Relaxed structures from a DFT study of N on Si's site next to Sn on Si's site in Si (Fd-3m)

They can include metastable forms, forms that only their symmetry keeps from distorting, and reference structures, such as a clean host or a free molecule. Many lattices were held, and may come from another functional. Learned potentials proposed many of the starting structures, and made any amorphous part.

A supercell with the defect (1 N, 62 Si and 1 Sn atoms, charge +1), relaxed in r2SCAN:
64
Lattice="10.8884 0 0 0 0 10.8885 0 -10.8885 0" pbc="T T T"
Si 5.88 -10.367 0.527
Si 3.556 -1.803 0.527
Si 0.659 -10.199 0.694
Si 3.385 -7.473 0.696
Si 8.8 -7.521 0.685
Si 6.11 -4.791 0.715
Si 0.71 -4.725 0.679
Si 8.869 -2.041 0.717
Si 4.727 -8.889 2.001
Si 10.19 -8.839 2.048
Si 2.035 -6.106 2.047
Si 4.78 -3.315 1.972
Si 7.399 -0.697 1.971
Si 2.08 -0.644 2.002
Si 7.478 -6.137 2.056
Si 10.225 -3.398 2.056
Si 3.388 -10.199 3.423
Si 8.802 -10.208 3.366
Si 0.672 -7.48 3.41
Si 6.121 -7.52 3.367
Si 8.848 -4.768 3.405
Si 3.401 -4.726 3.373
Si 0.707 -2.037 3.375
Si 6.121 -2.041 3.412
Si 7.484 -8.829 4.742
Si 4.763 -6.144 4.745
Si 2.027 -3.396 4.747
Si 10.226 -0.669 4.744
Si 2.035 -8.839 4.78
Si 10.206 -6.12 4.766
Si 7.486 -3.401 4.76
Si 4.761 -0.678 4.767
Si 6.118 -10.168 6.096
Si 8.85 -7.487 6.121
Si 0.68 -4.768 6.125
Si 6.132 -4.774 6.115
Si 3.367 -2.041 6.102
Si 8.857 -2.048 6.115
Si 0.718 -10.211 6.168
Si 3.398 -7.521 6.171
Si 4.641 -3.474 7.424
Si 7.567 -0.541 7.404
Si 10.231 -8.83 7.485
Si 2.029 -6.138 7.494
Si 7.489 -6.127 7.484
Si 10.212 -3.402 7.486
Si 4.775 -8.912 7.567
Si 2.113 -0.698 7.572
Si 0.715 -7.521 8.849
Si 6.124 -7.481 8.848
Si 8.857 -4.775 8.841
Si 0.671 -2.04 8.85
Si 8.876 -10.168 8.852
Si 3.37 -4.791 8.862
Sn 6.035 -1.934 8.937
Si 3.556 -10.366 9.092
Si 2.08 -8.889 10.243
Si 7.404 -8.913 10.196
Si 4.76 -6.129 10.213
Si 10.227 -6.146 10.209
Si 2.111 -3.314 10.19
Si 10.203 -0.678 10.21
Si 7.548 -3.474 10.331
N 4.629 -0.551 10.343

A supercell with the defect (1 N, 214 Si and 1 Sn atoms, charge +1), relaxed in PBEsol:
216
Lattice="16.3327 0 0 0 0 16.3327 0 -16.3327 0" pbc="T T T"
Si 0.676 -15.651 0.679
Si 6.106 -15.653 0.665
Si 11.566 -15.651 0.683
Si 3.399 -12.934 0.673
Si 8.844 -12.932 0.684
Si 14.288 -12.929 0.683
Si 0.675 -10.224 0.665
Si 6.125 -10.208 0.68
Si 11.57 -10.206 0.684
Si 3.402 -7.489 0.681
Si 8.848 -7.486 0.68
Si 14.293 -7.469 0.665
Si 0.677 -4.762 0.679
Si 6.128 -4.764 0.68
Si 11.573 -4.76 0.673
Si 3.401 -2.038 0.678
Si 8.861 -2.037 0.663
Si 14.29 -2.038 0.679
Si 4.762 -14.29 2.038
Si 10.208 -14.293 2.048
Si 15.651 -14.289 2.042
Si 2.041 -11.563 2.03
Si 7.486 -11.568 2.042
Si 12.931 -11.569 2.048
Si 15.649 -8.855 2.033
Si 4.766 -8.846 2.041
Si 10.208 -8.846 2.043
Si 2.039 -6.125 2.039
Si 7.488 -6.125 2.041
Si 12.931 -6.122 2.039
Si 4.766 -3.399 2.037
Si 10.204 -3.399 2.03
Si 15.65 -3.4 2.04
Si 2.041 -0.677 2.038
Si 7.494 -0.676 2.031
Si 12.93 -0.678 2.04
Si 8.863 -15.658 3.42
Si 14.293 -15.654 3.405
Si 3.399 -15.65 3.401
Si 0.676 -12.914 3.389
Si 6.127 -12.932 3.402
Si 11.574 -12.937 3.412
Si 3.403 -10.207 3.399
Si 8.848 -10.21 3.404
Si 14.293 -10.225 3.422
Si 0.679 -7.49 3.4
Si 6.126 -7.486 3.403
Si 11.571 -7.488 3.403
Si 3.403 -4.763 3.401
Si 8.848 -4.763 3.399
Si 14.289 -4.76 3.403
Si 0.678 -2.039 3.398
Si 6.128 -2.04 3.398
Si 11.555 -2.036 3.39
Si 2.044 -14.26 4.738
Si 12.901 -3.402 4.74
Si 7.49 -14.293 4.764
Si 12.939 -14.301 4.779
Si 4.768 -11.566 4.76
Si 10.211 -11.572 4.765
Si 15.651 -11.603 4.8
Si 12.932 -8.85 4.767
Si 2.04 -8.849 4.762
Si 7.488 -8.847 4.762
Si 4.764 -6.125 4.763
Si 10.207 -6.127 4.761
Si 15.648 -6.124 4.765
Si 2.038 -3.397 4.759
Si 7.489 -3.4 4.761
Si 4.763 -0.675 4.763
Si 10.242 -0.68 4.8
Si 15.655 -0.682 4.765
Si 6.126 -15.651 6.127
Si 0.676 -15.608 6.089
Si 3.405 -12.923 6.121
Si 8.855 -12.938 6.129
Si 0.678 -10.21 6.127
Si 6.13 -10.209 6.125
Si 11.574 -10.217 6.129
Si 3.403 -7.489 6.126
Si 8.849 -7.491 6.126
Si 14.289 -7.487 6.13
Si 0.69 -4.761 6.127
Si 6.127 -4.765 6.125
Si 11.563 -4.766 6.124
Si 3.4 -2.051 6.128
Si 8.848 -2.041 6.126
Si 14.25 -2.038 6.092
Si 11.631 -15.66 6.188
Si 14.295 -12.993 6.188
Si 15.521 -3.467 7.423
Si 2.109 -0.545 7.419
Si 4.788 -14.261 7.482
Si 10.22 -14.3 7.493
Si 2.045 -11.564 7.483
Si 7.497 -11.567 7.486
Si 12.938 -11.581 7.493
Si 4.766 -8.851 7.488
Si 10.205 -8.858 7.489
Si 15.651 -8.849 7.488
Si 2.039 -6.128 7.49
Si 7.489 -6.128 7.488
Si 12.901 -6.148 7.487
Si 4.768 -3.399 7.489
Si 10.204 -3.405 7.483
Si 7.488 -0.678 7.486
Si 15.671 -14.376 7.585
Si 13.016 -0.7 7.586
Si 11.608 -12.971 8.849
Si 0.683 -12.922 8.845
Si 0.679 -7.491 8.85
Si 6.128 -7.491 8.849
Si 3.4 -4.761 8.839
Si 8.848 -4.763 8.848
Si 6.128 -2.039 8.849
Si 11.559 -2.043 8.846
Si 8.847 -15.653 8.85
Si 3.438 -15.608 8.851
Si 6.137 -12.916 8.85
Si 3.402 -10.211 8.85
Si 8.863 -10.227 8.852
Si 14.291 -10.211 8.851
Si 11.555 -7.5 8.853
Si 14.251 -4.799 8.855
Sn 0.57 -1.928 8.955
Si 14.458 -15.82 9.102
Si 1.944 -14.375 10.191
Si 7.485 -14.291 10.208
Si 12.975 -14.338 10.24
Si 4.729 -11.604 10.211
Si 10.234 -11.597 10.211
Si 15.649 -11.572 10.213
Si 7.494 -8.857 10.211
Si 2.041 -8.85 10.21
Si 12.93 -8.849 10.21
Si 4.762 -6.125 10.212
Si 10.241 -6.09 10.207
Si 15.654 -6.126 10.207
Si 7.487 -3.402 10.209
Si 13.015 -3.303 10.189
Si 4.762 -0.682 10.206
Si 10.208 -0.677 10.212
Si 2.102 -3.467 10.338
N 15.516 -0.547 10.345
Si 0.426 -15.819 11.403
Si 14.455 -1.79 11.404
Si 6.121 -15.653 11.568
Si 11.551 -15.641 11.582
Si 3.339 -12.992 11.568
Si 8.843 -12.929 11.57
Si 14.276 -12.916 11.582
Si 0.676 -10.209 11.571
Si 6.105 -10.224 11.569
Si 11.566 -10.207 11.571
Si 3.397 -7.486 11.572
Si 8.861 -7.47 11.566
Si 14.291 -7.485 11.569
Si 0.673 -4.798 11.611
Si 6.124 -4.761 11.571
Si 11.628 -4.703 11.563
Si 3.435 -2.04 11.611
Si 8.845 -2.039 11.57
Si 15.67 -3.302 12.845
Si 1.942 -0.699 12.845
Si 4.75 -14.298 12.923
Si 10.195 -14.281 12.94
Si 15.619 -14.337 12.885
Si 2.035 -11.578 12.924
Si 7.481 -11.568 12.929
Si 12.919 -11.558 12.941
Si 4.761 -8.848 12.929
Si 10.208 -8.841 12.928
Si 15.65 -8.848 12.932
Si 7.489 -6.122 12.927
Si 12.937 -6.109 12.921
Si 10.218 -3.395 12.922
Si 7.484 -0.679 12.93
Si 12.974 -0.649 12.884
Si 2.041 -6.148 12.96
Si 4.786 -3.404 12.959
Si 3.339 -15.655 14.229
Si 14.295 -4.703 14.231
Si 8.842 -15.651 14.293
Si 14.276 -15.64 14.307
Si 0.678 -12.969 14.253
Si 6.117 -12.934 14.288
Si 11.56 -12.925 14.297
Si 3.399 -10.214 14.288
Si 8.844 -10.205 14.291
Si 14.289 -10.207 14.294
Si 0.675 -7.499 14.307
Si 6.126 -7.487 14.289
Si 11.573 -7.478 14.286
Si 3.404 -4.767 14.298
Si 8.853 -4.761 14.286
Si 0.681 -2.043 14.301
Si 6.134 -2.037 14.306
Si 11.605 -2.04 14.253
Si 2.035 -14.297 15.641
Si 15.649 -11.595 15.627
Si 10.21 -6.123 15.649
Si 15.651 -6.088 15.618
Si 12.937 -3.395 15.64
Si 4.727 -0.675 15.618
Si 10.233 -0.676 15.625
Si 7.48 -14.291 15.652
Si 12.917 -14.28 15.663
Si 4.763 -11.569 15.651
Si 10.203 -11.564 15.657
Si 2.04 -8.856 15.657
Si 7.485 -8.845 15.652
Si 12.931 -8.841 15.651
Si 4.767 -6.128 15.654
Si 2.044 -3.405 15.656
Si 7.495 -3.401 15.654
Si 15.648 -0.675 15.65

A supercell with the defect (1 N, 214 Si and 1 Sn atoms, charge +1), relaxed in RPBE:
216
Lattice="16.3327 0 0 0 0 16.3327 0 -16.3327 0" pbc="T T T"
Si 0.677 -15.651 0.68
Si 6.108 -15.653 0.666
Si 11.566 -15.651 0.683
Si 3.4 -12.934 0.673
Si 8.844 -12.932 0.684
Si 14.289 -12.929 0.683
Si 0.675 -10.223 0.666
Si 6.125 -10.209 0.68
Si 11.57 -10.206 0.684
Si 3.402 -7.49 0.681
Si 8.848 -7.486 0.68
Si 14.293 -7.47 0.666
Si 0.678 -4.762 0.679
Si 6.128 -4.764 0.68
Si 11.573 -4.761 0.673
Si 3.401 -2.038 0.677
Si 8.86 -2.037 0.664
Si 14.29 -2.039 0.679
Si 4.763 -14.29 2.038
Si 10.208 -14.293 2.048
Si 15.651 -14.289 2.041
Si 2.041 -11.563 2.031
Si 7.486 -11.569 2.042
Si 12.931 -11.57 2.048
Si 15.649 -8.855 2.034
Si 4.766 -8.846 2.041
Si 10.208 -8.846 2.042
Si 2.039 -6.126 2.039
Si 7.487 -6.125 2.041
Si 12.931 -6.122 2.038
Si 4.766 -3.399 2.037
Si 10.204 -3.399 2.03
Si 15.65 -3.401 2.039
Si 2.041 -0.677 2.038
Si 7.494 -0.676 2.031
Si 12.93 -0.678 2.04
Si 8.862 -15.657 3.42
Si 14.292 -15.654 3.405
Si 3.399 -15.649 3.401
Si 0.676 -12.914 3.389
Si 6.127 -12.932 3.402
Si 11.574 -12.937 3.412
Si 3.403 -10.208 3.399
Si 8.849 -10.21 3.404
Si 14.293 -10.224 3.421
Si 0.679 -7.491 3.399
Si 6.126 -7.486 3.403
Si 11.572 -7.488 3.402
Si 3.402 -4.763 3.401
Si 8.848 -4.764 3.399
Si 14.289 -4.761 3.403
Si 0.679 -2.039 3.398
Si 6.13 -2.04 3.397
Si 11.555 -2.037 3.39
Si 2.044 -14.26 4.738
Si 12.901 -3.402 4.74
Si 7.49 -14.293 4.764
Si 12.939 -14.301 4.779
Si 4.768 -11.566 4.76
Si 10.211 -11.572 4.765
Si 15.651 -11.601 4.798
Si 12.932 -8.85 4.767
Si 2.04 -8.849 4.762
Si 7.488 -8.847 4.762
Si 4.764 -6.125 4.763
Si 10.207 -6.127 4.761
Si 15.648 -6.126 4.763
Si 2.037 -3.398 4.76
Si 7.489 -3.4 4.761
Si 4.766 -0.675 4.761
Si 10.241 -0.68 4.798
Si 15.655 -0.682 4.764
Si 6.126 -15.651 6.127
Si 0.677 -15.609 6.088
Si 3.405 -12.923 6.121
Si 8.855 -12.937 6.128
Si 0.678 -10.21 6.127
Si 6.129 -10.209 6.125
Si 11.574 -10.217 6.129
Si 3.403 -7.488 6.126
Si 8.848 -7.491 6.126
Si 14.289 -7.487 6.13
Si 0.688 -4.764 6.125
Si 6.127 -4.765 6.125
Si 11.563 -4.766 6.124
Si 3.404 -2.05 6.124
Si 8.849 -2.041 6.126
Si 14.249 -2.037 6.09
Si 11.628 -15.659 6.185
Si 14.295 -12.99 6.185
Si 15.517 -3.474 7.417
Si 2.116 -0.542 7.412
Si 4.788 -14.26 7.482
Si 10.219 -14.3 7.493
Si 2.045 -11.565 7.483
Si 7.497 -11.567 7.486
Si 12.938 -11.58 7.493
Si 4.766 -8.851 7.488
Si 10.205 -8.858 7.489
Si 15.65 -8.849 7.487
Si 2.038 -6.128 7.49
Si 7.489 -6.128 7.488
Si 12.901 -6.148 7.487
Si 4.768 -3.399 7.489
Si 10.204 -3.405 7.483
Si 7.488 -0.679 7.485
Si 15.67 -14.372 7.58
Si 13.011 -0.699 7.581
Si 8.847 -15.653 8.85
Si 11.605 -12.967 8.849
Si 0.682 -12.923 8.846
Si 0.679 -7.491 8.849
Si 6.129 -7.492 8.849
Si 3.403 -4.764 8.84
Si 8.848 -4.763 8.849
Si 6.128 -2.04 8.848
Si 11.559 -2.043 8.847
Si 3.438 -15.608 8.851
Si 6.137 -12.916 8.851
Si 3.402 -10.211 8.85
Si 8.862 -10.226 8.852
Si 14.291 -10.21 8.851
Si 11.555 -7.5 8.853
Si 14.25 -4.799 8.855
Sn 0.58 -1.937 8.945
Si 14.447 -15.809 9.092
Si 1.948 -14.371 10.191
Si 7.485 -14.291 10.208
Si 12.969 -14.333 10.24
Si 4.731 -11.601 10.212
Si 10.232 -11.594 10.211
Si 15.649 -11.571 10.213
Si 7.494 -8.857 10.211
Si 2.041 -8.85 10.211
Si 12.93 -8.849 10.21
Si 4.765 -6.127 10.212
Si 10.24 -6.091 10.208
Si 15.654 -6.127 10.207
Si 7.487 -3.402 10.209
Si 13.01 -3.307 10.19
Si 4.763 -0.682 10.206
Si 10.207 -0.677 10.212
Si 2.109 -3.473 10.342
N 15.512 -0.542 10.348
Si 0.435 -15.809 11.413
Si 14.445 -1.798 11.413
Si 6.121 -15.653 11.568
Si 11.55 -15.641 11.582
Si 3.342 -12.989 11.567
Si 8.843 -12.929 11.57
Si 14.277 -12.916 11.582
Si 0.677 -10.209 11.571
Si 6.107 -10.223 11.569
Si 11.566 -10.207 11.571
Si 3.398 -7.487 11.572
Si 8.861 -7.471 11.566
Si 14.291 -7.486 11.57
Si 0.673 -4.799 11.611
Si 6.125 -4.762 11.571
Si 11.625 -4.705 11.564
Si 3.436 -2.039 11.611
Si 8.845 -2.039 11.57
Si 15.67 -3.306 12.849
Si 1.946 -0.699 12.849
Si 4.75 -14.298 12.923
Si 10.195 -14.281 12.94
Si 15.62 -14.332 12.89
Si 2.035 -11.578 12.925
Si 7.481 -11.568 12.929
Si 12.919 -11.559 12.941
Si 4.761 -8.849 12.93
Si 10.208 -8.841 12.928
Si 15.65 -8.848 12.932
Si 7.489 -6.123 12.927
Si 12.938 -6.11 12.921
Si 10.217 -3.395 12.922
Si 7.484 -0.679 12.93
Si 12.969 -0.649 12.889
Si 2.041 -6.148 12.96
Si 4.787 -3.405 12.959
Si 3.341 -15.655 14.232
Si 14.295 -4.705 14.234
Si 8.842 -15.651 14.293
Si 14.276 -15.64 14.307
Si 0.679 -12.966 14.256
Si 6.117 -12.934 14.288
Si 11.56 -12.925 14.297
Si 3.399 -10.214 14.289
Si 8.844 -10.205 14.291
Si 14.289 -10.207 14.294
Si 0.675 -7.499 14.307
Si 6.126 -7.487 14.289
Si 11.573 -7.478 14.286
Si 3.404 -4.767 14.298
Si 8.853 -4.761 14.286
Si 0.681 -2.043 14.3
Si 6.135 -2.037 14.306
Si 11.602 -2.04 14.256
Si 2.035 -14.297 15.642
Si 15.649 -11.593 15.629
Si 10.21 -6.123 15.649
Si 15.65 -6.09 15.62
Si 12.936 -3.395 15.641
Si 4.729 -0.676 15.619
Si 10.231 -0.676 15.627
Si 7.481 -14.291 15.652
Si 12.918 -14.28 15.663
Si 4.763 -11.569 15.651
Si 10.203 -11.564 15.657
Si 2.04 -8.856 15.657
Si 7.485 -8.845 15.652
Si 12.931 -8.841 15.651
Si 4.767 -6.128 15.654
Si 2.044 -3.405 15.656
Si 7.495 -3.401 15.654
Si 15.648 -0.676 15.651
